Relaxed structures from a DFT study of CH3NCH2CHN(CH2)CH3 adsorbed on Ni/Si-terminated NiSi(111)

They can include metastable forms and reference structures, such as a clean host or a free molecule. Learned potentials proposed many of the starting structures, and made any amorphous part.

A slab (C5H11N2Ni42Si48), relaxed in rev-vdW-DF2 with the first 51 atoms held:
108
Lattice="12.2077 0 0 -3.6401 9.4845 0 0 0 25" pbc="T T F"
Si 10.925 0.632 6
Si 5.643 3.794 6
Si 0.36 6.955 6
Ni 10.224 2.833 6.214
Ni 4.942 5.995 6.214
Ni -0.341 9.156 6.214
Si 5.426 0.475 6.349
Si 0.144 3.637 6.349
Si 7.069 6.798 6.349
Si 1.746 1.488 6.425
Si 8.671 4.65 6.425
Si 3.389 7.811 6.425
Ni 3.874 2.291 6.56
Ni -1.409 5.453 6.56
Ni 5.516 8.614 6.56
Si 8.455 1.331 6.774
Si 3.172 4.492 6.774
Si -2.11 7.654 6.774
Ni 6.365 2.25 7.511
Ni 1.083 5.412 7.511
Ni 8.008 8.573 7.511
Ni -0.119 1.743 7.78
Ni 6.806 4.905 7.78
Ni 1.523 8.066 7.78
Si 9.998 2.662 8.517
Si 4.716 5.824 8.517
Si -0.567 8.985 8.517
Ni 2.372 1.702 8.731
Ni 9.297 4.863 8.731
Ni 4.015 8.025 8.731
Si 6.102 0.357 8.942
Si 4.499 2.505 8.866
Si 0.82 3.518 8.942
Si -0.783 5.667 8.866
Si 7.745 6.68 8.942
Si 6.142 8.828 8.866
Ni 8.229 1.16 9.077
Ni 2.947 4.321 9.077
Ni -2.336 7.483 9.077
Si 0.603 0.2 9.291
Si 7.528 3.361 9.291
Si 2.246 6.522 9.291
Ni 10.721 1.119 10.028
Ni 5.438 4.28 10.028
Ni 0.156 7.441 10.028
Ni 4.236 0.612 10.296
Ni -1.046 3.773 10.296
Ni 5.879 6.934 10.296
Si 2.147 1.531 11.033
Si 9.072 4.692 11.033
Si 3.789 7.854 11.033
Ni 8.382 6.884 11.205
Ni 6.708 0.565 11.291
Ni 1.408 3.729 11.287
Si 8.867 1.325 11.434
Si 5.186 2.389 11.415
Si 3.557 4.515 11.387
Si -0.111 5.544 11.439
Si -1.695 7.675 11.417
Si 6.814 8.684 11.504
Ni 7.33 3.17 11.575
Ni 2.039 6.333 11.567
Ni -3.254 9.483 11.575
Si -0.318 2.202 11.792
Si 6.628 5.398 11.775
Si 1.312 8.548 11.771
Ni 9.795 3.13 12.544
Ni 4.433 6.254 12.646
Ni -0.817 9.46 12.574
Ni 3.299 2.618 12.761
Ni -1.986 5.777 12.821
Ni 4.912 8.911 12.883
Ni 5.783 2.458 13.626
Ni 0.477 5.709 13.625
Si 8.219 6.628 13.6
Si 6.484 0.222 13.686
Ni 7.366 8.854 13.729
Si 0.925 0.071 13.938
Si 7.89 3.163 13.947
Si 4.363 4.237 13.934
Ni 1.042 8.27 13.949
Si 9.524 1.232 14.032
Ni -0.474 1.868 13.996
Si 1.432 3.401 13.972
Ni 6.495 4.999 13.955
Si 2.541 6.577 13.996
Si -1.097 7.54 14.03
Si -0.971 4.076 14.139
Si 4.042 1.058 14.278
Si 5.887 7.21 14.257
N 3.468 4.466 15.712
C 2.248 3.541 15.77
C 3.046 5.916 15.755
N 3.54 1.293 15.939
H 3.911 6.499 16.111
H 1.505 4.045 16.415
H 1.523 1.69 16.478
C 2.512 2.197 16.457
H 2.219 6.03 16.474
H 1.065 9.133 16.561
H 5.285 4.903 16.691
H 4.809 3.184 16.759
C 4.44 4.215 16.82
C 3.894 0.29 16.939
H -0.604 9.118 17.185
H 2.767 2.386 17.519
H 3.947 4.402 17.786
H 4.234 0.777 17.872

A slab (C5H11N2Ni42Si48), relaxed in rev-vdW-DF2 with the first 51 atoms held:
108
Lattice="12.2077 0 0 -3.6401 9.4845 0 0 0 25" pbc="T T F"
Si 10.925 0.632 6
Si 5.643 3.794 6
Si 0.36 6.955 6
Ni 10.224 2.833 6.214
Ni 4.942 5.995 6.214
Ni -0.341 9.156 6.214
Si 5.426 0.475 6.349
Si 0.144 3.637 6.349
Si 7.069 6.798 6.349
Si 1.746 1.488 6.425
Si 8.671 4.65 6.425
Si 3.389 7.811 6.425
Ni 3.874 2.291 6.56
Ni -1.409 5.453 6.56
Ni 5.516 8.614 6.56
Si 8.455 1.331 6.774
Si 3.172 4.492 6.774
Si -2.11 7.654 6.774
Ni 6.365 2.25 7.511
Ni 1.083 5.412 7.511
Ni 8.008 8.573 7.511
Ni -0.119 1.743 7.78
Ni 6.806 4.905 7.78
Ni 1.523 8.066 7.78
Si 9.998 2.662 8.517
Si 4.716 5.824 8.517
Si -0.567 8.985 8.517
Ni 2.372 1.702 8.731
Ni 9.297 4.863 8.731
Ni 4.015 8.025 8.731
Si 6.102 0.357 8.942
Si 4.499 2.505 8.866
Si 0.82 3.518 8.942
Si -0.783 5.667 8.866
Si 7.745 6.68 8.942
Si 6.142 8.828 8.866
Ni 8.229 1.16 9.077
Ni 2.947 4.321 9.077
Ni -2.336 7.483 9.077
Si 0.603 0.2 9.291
Si 7.528 3.361 9.291
Si 2.246 6.522 9.291
Ni 10.721 1.119 10.028
Ni 5.438 4.28 10.028
Ni 0.156 7.441 10.028
Ni 4.236 0.612 10.296
Ni -1.046 3.773 10.296
Ni 5.879 6.934 10.296
Si 2.147 1.531 11.033
Si 9.072 4.692 11.033
Si 3.789 7.854 11.033
Ni 6.719 0.564 11.207
Ni 1.432 3.731 11.258
Ni 8.323 6.896 11.322
Si 8.841 1.379 11.382
Si 3.593 4.538 11.443
Si -1.712 7.648 11.415
Si 6.79 8.719 11.361
Si 5.164 2.369 11.511
Ni 7.297 3.164 11.542
Si -0.117 5.542 11.484
Ni -3.234 9.477 11.527
Ni 2.024 6.337 11.59
Si -0.303 2.21 11.811
Si 6.56 5.368 11.82
Si 1.346 8.557 11.794
Ni -0.759 9.453 12.498
Ni 9.716 3.083 12.688
Ni 4.454 6.346 12.677
Ni 4.936 8.968 12.776
Ni 3.273 2.614 12.868
Ni -2.027 5.775 12.86
Ni 7.476 8.774 13.473
Si 6.584 0.328 13.618
Si 1.248 3.505 13.642
Ni 5.726 2.557 13.747
Ni 0.396 5.7 13.732
Si 8.138 6.535 13.693
Si 7.783 3.47 13.835
Si 1.004 0.026 13.868
Si 9.567 1.097 13.996
Ni -0.414 1.845 14.023
Si 4.154 4.394 14.042
Ni 6.298 5.146 14.04
Si 2.518 6.398 13.959
Si -1.06 7.572 14.019
Ni 1.133 8.212 13.986
Si 4.202 0.916 14.247
Si -1.173 4.118 14.261
Si 5.807 7.465 14.325
C 9.78 1.114 15.931
N 11.001 2.017 16.013
C 10.64 3.487 16.043
N 5.567 8.089 15.951
H 7.475 8.898 16.032
H 9.583 3.627 16.325
C 6.467 9.146 16.408
H 8.954 1.54 16.532
H 3.849 6.99 16.465
H 3.601 8.752 16.48
C 4.333 7.949 16.704
H -0.95 3.99 16.802
H 0.119 0.699 17.036
H 0.581 2.409 17.036
C -0.27 1.72 17.116
H 6.501 9.117 17.514
H 4.544 7.965 17.789
H 11.448 1.856 18.099

A slab (C5H11N2Ni42Si48), relaxed in rev-vdW-DF2 with the first 51 atoms held:
108
Lattice="12.2077 0 0 -3.6401 9.4845 0 0 0 25" pbc="T T F"
Si 10.925 0.632 6
Si 5.643 3.794 6
Si 0.36 6.955 6
Ni 10.224 2.833 6.214
Ni 4.942 5.995 6.214
Ni -0.341 9.156 6.214
Si 5.426 0.475 6.349
Si 0.144 3.637 6.349
Si 7.069 6.798 6.349
Si 1.746 1.488 6.425
Si 8.671 4.65 6.425
Si 3.389 7.811 6.425
Ni 3.874 2.291 6.56
Ni -1.409 5.453 6.56
Ni 5.516 8.614 6.56
Si 8.455 1.331 6.774
Si 3.172 4.492 6.774
Si -2.11 7.654 6.774
Ni 6.365 2.25 7.511
Ni 1.083 5.412 7.511
Ni 8.008 8.573 7.511
Ni -0.119 1.743 7.78
Ni 6.806 4.905 7.78
Ni 1.523 8.066 7.78
Si 9.998 2.662 8.517
Si 4.716 5.824 8.517
Si -0.567 8.985 8.517
Ni 2.372 1.702 8.731
Ni 9.297 4.863 8.731
Ni 4.015 8.025 8.731
Si 6.102 0.357 8.942
Si 4.499 2.505 8.866
Si 0.82 3.518 8.942
Si -0.783 5.667 8.866
Si 7.745 6.68 8.942
Si 6.142 8.828 8.866
Ni 8.229 1.16 9.077
Ni 2.947 4.321 9.077
Ni -2.336 7.483 9.077
Si 0.603 0.2 9.291
Si 7.528 3.361 9.291
Si 2.246 6.522 9.291
Ni 10.721 1.119 10.028
Ni 5.438 4.28 10.028
Ni 0.156 7.441 10.028
Ni 4.236 0.612 10.296
Ni -1.046 3.773 10.296
Ni 5.879 6.934 10.296
Si 2.147 1.531 11.033
Si 9.072 4.692 11.033
Si 3.789 7.854 11.033
Ni 1.438 3.721 11.208
Ni 6.688 0.561 11.308
Ni 8.365 6.902 11.254
Si 8.849 1.309 11.426
Si 5.16 2.386 11.395
Si 3.561 4.519 11.394
Si -1.687 7.698 11.444
Si -0.112 5.529 11.508
Ni 2.018 6.316 11.533
Si 6.807 8.699 11.515
Ni 0.378 0.012 11.596
Ni 7.331 3.169 11.562
Si 6.64 5.389 11.707
Si -0.301 2.229 11.792
Si 1.272 8.527 11.822
Ni 9.803 3.117 12.511
Ni 4.46 6.238 12.629
Ni 2.805 0.02 12.665
Ni 3.303 2.648 12.801
Ni -1.994 5.768 12.866
Ni 4.902 8.888 12.891
Ni 5.819 2.45 13.539
Si 1.298 3.471 13.608
Si 6.482 0.212 13.681
Ni 0.477 5.714 13.741
Si 8.194 6.643 13.667
Ni 6.578 4.933 13.835
Si 2.537 6.665 13.805
Ni 7.299 8.799 13.79
Si 7.932 3.09 13.921
Si 0.865 0.037 13.979
Si 9.515 1.203 14.014
Ni -0.506 1.869 13.983
Si 4.376 4.261 14.009
Si -1.114 7.551 14.044
Ni 1.021 8.31 14.046
Si -1.065 4.073 14.233
Si 5.737 7.13 14.333
Si 4.126 1.142 14.37
N 5.075 6.776 15.924
H 2.567 2.205 16.045
C 4.179 4.356 15.989
C 3.625 1.914 16.163
H 3.134 4.657 16.193
H 6.506 2.695 16.318
H 6.204 5.056 16.339
H 4.487 8.764 16.266
C 5.179 5.435 16.514
N 4.409 3.051 16.597
C 4.479 7.793 16.781
H 3.691 1.126 16.928
H 3.426 7.551 17.02
C 5.729 2.719 17.109
H 5.681 1.72 17.562
H 5.056 5.533 17.609
H 5.038 7.903 17.729
H 6.043 3.432 17.883

A slab (C5H11N2Ni42Si48), relaxed in rev-vdW-DF2 with the first 51 atoms held:
108
Lattice="12.2077 0 0 -3.6401 9.4845 0 0 0 25" pbc="T T F"
Si 10.925 0.632 6
Si 5.643 3.794 6
Si 0.36 6.955 6
Ni 10.224 2.833 6.214
Ni 4.942 5.995 6.214
Ni -0.341 9.156 6.214
Si 5.426 0.475 6.349
Si 0.144 3.637 6.349
Si 7.069 6.798 6.349
Si 1.746 1.488 6.425
Si 8.671 4.65 6.425
Si 3.389 7.811 6.425
Ni 3.874 2.291 6.56
Ni -1.409 5.453 6.56
Ni 5.516 8.614 6.56
Si 8.455 1.331 6.774
Si 3.172 4.492 6.774
Si -2.11 7.654 6.774
Ni 6.365 2.25 7.511
Ni 1.083 5.412 7.511
Ni 8.008 8.573 7.511
Ni -0.119 1.743 7.78
Ni 6.806 4.905 7.78
Ni 1.523 8.066 7.78
Si 9.998 2.662 8.517
Si 4.716 5.824 8.517
Si -0.567 8.985 8.517
Ni 2.372 1.702 8.731
Ni 9.297 4.863 8.731
Ni 4.015 8.025 8.731
Si 6.102 0.357 8.942
Si 4.499 2.505 8.866
Si 0.82 3.518 8.942
Si -0.783 5.667 8.866
Si 7.745 6.68 8.942
Si 6.142 8.828 8.866
Ni 8.229 1.16 9.077
Ni 2.947 4.321 9.077
Ni -2.336 7.483 9.077
Si 0.603 0.2 9.291
Si 7.528 3.361 9.291
Si 2.246 6.522 9.291
Ni 10.721 1.119 10.028
Ni 5.438 4.28 10.028
Ni 0.156 7.441 10.028
Ni 4.236 0.612 10.296
Ni -1.046 3.773 10.296
Ni 5.879 6.934 10.296
Si 2.147 1.531 11.033
Si 9.072 4.692 11.033
Si 3.789 7.854 11.033
Ni 1.437 3.726 11.19
Ni 6.691 0.568 11.33
Ni 8.377 6.906 11.262
Si 8.86 1.323 11.424
Si 5.18 2.389 11.363
Si 3.55 4.531 11.367
Si -1.68 7.701 11.45
Si -0.105 5.53 11.51
Si 6.822 8.701 11.494
Ni 0.384 0.015 11.61
Ni 7.353 3.176 11.56
Ni 2.021 6.332 11.555
Si 6.648 5.394 11.708
Si -0.302 2.23 11.783
Si 1.271 8.534 11.842
Ni 9.809 3.122 12.531
Ni 4.429 6.252 12.615
Ni 2.826 0.01 12.667
Ni 3.313 2.619 12.749
Ni 4.918 8.894 12.85
Ni -1.966 5.777 12.879
Ni 5.859 2.419 13.502
Si 1.31 3.473 13.553
Si 6.508 0.193 13.704
Si 8.213 6.65 13.688
Si 4.462 4.238 13.827
Ni 6.646 4.919 13.839
Ni 0.505 5.713 13.756
Ni 7.305 8.785 13.78
Si 0.876 0.015 14.002
Si 9.538 1.18 14.003
Ni -0.486 1.857 13.97
Si 7.945 3.044 13.975
Si 2.593 6.572 13.999
Si -1.075 7.563 14.067
Ni 1.071 8.307 14.088
Si -1.035 4.067 14.249
Si 5.73 7.13 14.262
Si 4.093 1.216 14.382
C 4.064 4.488 15.693
H 2.196 3.321 15.751
N 3.58 5.93 15.844
N 3.834 1.985 15.968
C 4.772 6.853 15.961
C 3.199 3.296 16.218
H 5.029 4.427 16.232
H 4.383 7.841 16.256
H 1.77 5.488 16.843
H 5.433 6.484 16.765
H 4.939 0.447 16.878
C 2.66 6.115 16.989
H 2.338 7.165 17.014
C 4.468 1.404 17.148
H 3.041 3.381 17.307
H 5.256 2.065 17.558
H 3.73 1.205 17.946
H 3.16 5.855 17.937

A slab (C5H11N2Ni42Si48), relaxed in rev-vdW-DF2 with the first 51 atoms held:
108
Lattice="12.2077 0 0 -3.6401 9.4845 0 0 0 25" pbc="T T F"
Si 10.925 0.632 6
Si 5.643 3.794 6
Si 0.36 6.955 6
Ni 10.224 2.833 6.214
Ni 4.942 5.995 6.214
Ni -0.341 9.156 6.214
Si 5.426 0.475 6.349
Si 0.144 3.637 6.349
Si 7.069 6.798 6.349
Si 1.746 1.488 6.425
Si 8.671 4.65 6.425
Si 3.389 7.811 6.425
Ni 3.874 2.291 6.56
Ni -1.409 5.453 6.56
Ni 5.516 8.614 6.56
Si 8.455 1.331 6.774
Si 3.172 4.492 6.774
Si -2.11 7.654 6.774
Ni 6.365 2.25 7.511
Ni 1.083 5.412 7.511
Ni 8.008 8.573 7.511
Ni -0.119 1.743 7.78
Ni 6.806 4.905 7.78
Ni 1.523 8.066 7.78
Si 9.998 2.662 8.517
Si 4.716 5.824 8.517
Si -0.567 8.985 8.517
Ni 2.372 1.702 8.731
Ni 9.297 4.863 8.731
Ni 4.015 8.025 8.731
Si 6.102 0.357 8.942
Si 4.499 2.505 8.866
Si 0.82 3.518 8.942
Si -0.783 5.667 8.866
Si 7.745 6.68 8.942
Si 6.142 8.828 8.866
Ni 8.229 1.16 9.077
Ni 2.947 4.321 9.077
Ni -2.336 7.483 9.077
Si 0.603 0.2 9.291
Si 7.528 3.361 9.291
Si 2.246 6.522 9.291
Ni 10.721 1.119 10.028
Ni 5.438 4.28 10.028
Ni 0.156 7.441 10.028
Ni 4.236 0.612 10.296
Ni -1.046 3.773 10.296
Ni 5.879 6.934 10.296
Si 2.147 1.531 11.033
Si 9.072 4.692 11.033
Si 3.789 7.854 11.033
Ni 6.704 0.569 11.228
Ni 8.372 6.882 11.213
Ni 1.416 3.711 11.27
Si 8.856 1.329 11.408
Si 3.561 4.483 11.408
Si -0.146 5.537 11.443
Si -1.708 7.681 11.406
Si 5.17 2.384 11.46
Si 6.808 8.685 11.511
Ni -3.262 9.471 11.531
Ni 7.309 3.166 11.565
Ni 2.022 6.313 11.562
Si -0.355 2.207 11.812
Si 6.633 5.387 11.786
Si 1.353 8.536 11.779
Ni 4.516 6.268 12.486
Ni 9.732 3.135 12.566
Ni -0.835 9.415 12.671
Ni 4.888 8.923 12.839
Ni 3.275 2.598 12.855
Ni -1.98 5.834 12.894
Ni 0.488 5.608 13.627
Si 8.195 6.643 13.617
Ni 5.713 2.559 13.684
Si 1.241 3.371 13.662
Ni 7.369 8.87 13.748
Si 0.863 0.328 13.787
Si 7.836 3.226 13.945
Si 2.637 6.167 13.89
Ni 1.341 8.079 13.949
Si 6.738 0.478 14.018
Si 9.422 1.215 14.018
Ni -0.634 1.949 14.034
Si 4.26 4.37 14.029
Ni 6.435 5.042 13.98
Si -0.898 7.494 14.084
Si 4.229 0.901 14.16
Si -1.121 4.142 14.238
Si 5.831 7.229 14.228
N -1.256 7.862 15.761
C 2.93 9.369 15.866
C 4.133 0.236 15.992
N 1.598 8.697 15.959
H 9.818 6.119 16.102
H 3.704 8.608 16.051
H 2.012 0.415 16.291
C -0.852 9.11 16.416
H 6.664 0.683 16.63
C -2.203 7.1 16.561
H 4.371 1.021 16.742
H 9.033 7.625 16.652
H 2.424 7.064 16.985
H 0.647 7.155 17.057
C 1.57 7.747 17.087
H -0.818 8.902 17.502
H -1.805 6.936 17.579
H 1.65 8.283 18.051
